Relaxed structures from a DFT study of these cases:
- solid Zn(C9H16NO2)2 (C9H16NO2 has SMILES COCCCN=C(C)C=C(C)[O-]); molecular crystal, 2 formula units per primitive cell
- gaseous Zn(C9H16NO2)2 (C9H16NO2 has SMILES COCCCN=C(C)C=C(C)[O-]); 2 formula units per primitive cell

They can include metastable forms, forms that only their symmetry keeps from distorting, and reference structures, such as a clean host or a free molecule. Many lattices were held, and may come from another functional.

The crystal (Zn(C9H16NO2)2), relaxed in rev-vdW-DF2 with the lattice free:
{"group": "P2/c", "cell": {"a": 10.107, "b": 5.378, "c": 19.364, "beta": 116.44}, "sites": [["C", "4g", 0.1478, 0.2597, 0.659], ["C", "4g", 0.1559, 0.2875, 0.4066], ["C", "4g", 0.1641, 0.1295, 0.4727], ["C", "4g", 0.2091, 0.4965, 0.6414], ["C", "4g", 0.2225, 0.1861, 0.7439], ["C", "4g", 0.2582, 0.4791, 0.4215], ["C", "4g", 0.2765, 0.3588, 0.8679], ["C", "4g", 0.4027, 0.1762, 0.902], ["C", "4g", 0.4281, 0.3185, 0.1505], ["H", "4g", 0.0276, 0.2806, 0.6387], ["H", "4g", 0.0585, 0.1427, 0.4764], ["H", "4g", 0.1462, 0.4536, 0.0794], ["H", "4g", 0.1615, 0.105, 0.6253], ["H", "4g", 0.1781, 0.0678, 0.9614], ["H", "4g", 0.1832, 0.001, 0.25], ["H", "4g", 0.1991, 0.345, 0.1753], ["H", "4g", 0.2546, 0.1858, 0.5282], ["H", "4g", 0.3383, 0.497, 0.9817], ["H", "4g", 0.3427, 0.1743, 0.7627], ["H", "4g", 0.362, 0.0164, 0.3871], ["H", "4g", 0.3812, 0.2633, 0.089], ["H", "4g", 0.4114, 0.1624, 0.1832], ["H", "4g", 0.4528, 0.354, 0.3274], ["H", "4g", 0.4596, 0.1933, 0.9651], ["H", "4g", 0.4843, 0.2076, 0.8795], ["N", "4g", 0.1908, 0.3621, 0.7926], ["O", "4g", 0.0512, 0.2293, 0.3394], ["O", "4g", 0.3615, 0.4591, 0.6599], ["Zn", "2e", 0, 0.452, 0.25]]}

A free molecule (18 C, 32 H, 2 N, 4 O and 1 Zn atoms), relaxed in rev-vdW-DF2:
57
pbc="F F F"
H 1.228 -3.628 1.952
H -0.244 4.1 -1.268
H 4.686 -2.387 -3.346
H 4.084 -4.049 -3.024
H 4.219 -2.863 -1.677
H -3.272 3.066 4.329
H -4.042 4.069 3.053
H -2.262 3.803 3.038
H 1.535 -2.79 4.04
H 0.434 -1.426 4.414
H 2.131 -1.098 4.038
H 2.855 3.005 -2.126
H 3.016 3.57 -0.457
H 1.971 4.474 -1.601
H -0.239 -4.489 -0.886
H 1.113 -4.865 0.206
H 1.425 -4.128 -1.393
H -3.206 3.273 0.154
H -3.274 2.802 -1.558
H -2.373 4.26 -1.083
H 3.007 -0.591 -3.322
H 2.656 -1.062 -1.633
H -2.526 0.822 3.656
H -1.477 1.627 2.452
H -1.061 -1.509 -2.227
H 0.055 -2.876 -2.413
H -2.829 -0.36 -0.479
H -3.56 1.192 -0.025
H 0.738 0.11 -2.676
H 0.653 -1.103 -3.974
H -3.734 -0.377 1.831
H -1.987 -0.71 1.808
O 2.631 -2.621 -3.018
O -3.479 2.213 2.428
O 0.618 -0.36 2.002
O 1.525 1.39 -0.51
C 0.944 -2.685 1.485
C -0.143 3.07 -0.927
C 0.925 -1.574 2.333
C 1.165 2.577 -0.879
C 0.639 -2.763 0.094
C -1.365 2.414 -0.599
N 0.282 -1.717 -0.636
N -1.431 1.166 -0.164
C 3.975 -2.992 -2.75
C -3.245 3.342 3.257
C 1.281 -1.752 3.789
C 2.306 3.475 -1.294
C 0.743 -4.14 -0.528
C -2.624 3.237 -0.78
C 2.379 -1.251 -2.689
C -2.487 1.199 2.614
C -0.018 -1.838 -2.061
C -2.705 0.53 0.167
C 0.908 -0.954 -2.911
C -2.746 0.072 1.633
Zn 0.201 0.097 0.14

A free molecule (18 C, 32 H, 2 N, 4 O and 1 Zn atoms), relaxed in rev-vdW-DF2:
57
pbc="F F F"
H -4.223 0.048 0.801
H 4.202 0.901 0.104
H -0.924 -3.531 5.038
H -2.466 -4.146 4.351
H -2.102 -2.383 4.314
H 2.464 4.207 -4.292
H 2.06 4.245 -2.539
H 0.893 4.886 -3.745
H -4.524 2.299 0.815
H -3.396 3.168 -0.275
H -3.11 3.185 1.471
H 3.326 -0.046 3.252
H 3.001 1.691 3.18
H 4.45 1.028 2.358
H -3.469 -2.998 -0.254
H -4.453 -2.08 0.91
H -3.074 -3.067 1.477
H 4.479 0.915 -2.021
H 3.111 1.402 -3.065
H 3.543 -0.313 -2.904
H 0.791 -2.825 3.422
H -0.402 -1.639 2.816
H -0.801 3.266 -3.001
H 0.378 2.744 -1.762
H -0.151 -2.795 -0.785
H -1.359 -3.495 0.31
H 0.233 -0.912 -2.751
H 1.433 0.177 -3.475
H 1.306 -2.184 1.104
H 0.882 -3.91 1.175
H -0.816 0.969 -3.98
H -1.279 0.969 -2.263
O -1.086 -3.606 2.951
O 1.104 2.803 -3.717
O -1.337 1.616 0.292
O 1.292 0.399 1.63
C -3.149 0.071 0.618
C 3.132 0.694 0.112
C -2.584 1.345 0.508
C 2.539 0.631 1.377
C -2.52 -1.204 0.519
C 2.535 0.521 -1.171
N -1.223 -1.366 0.304
N 1.248 0.268 -1.351
C -1.669 -3.4 4.23
C 1.653 4.103 -3.559
C -3.472 2.559 0.64
C 3.396 0.841 2.603
C -3.432 -2.404 0.674
C 3.472 0.64 -2.356
C -0.03 -2.675 2.691
C 0.032 2.562 -2.799
C -0.616 -2.692 0.213
C 0.674 0.101 -2.685
C 0.476 -2.889 1.277
C -0.436 1.128 -2.957
Zn -0.004 0.18 0.172
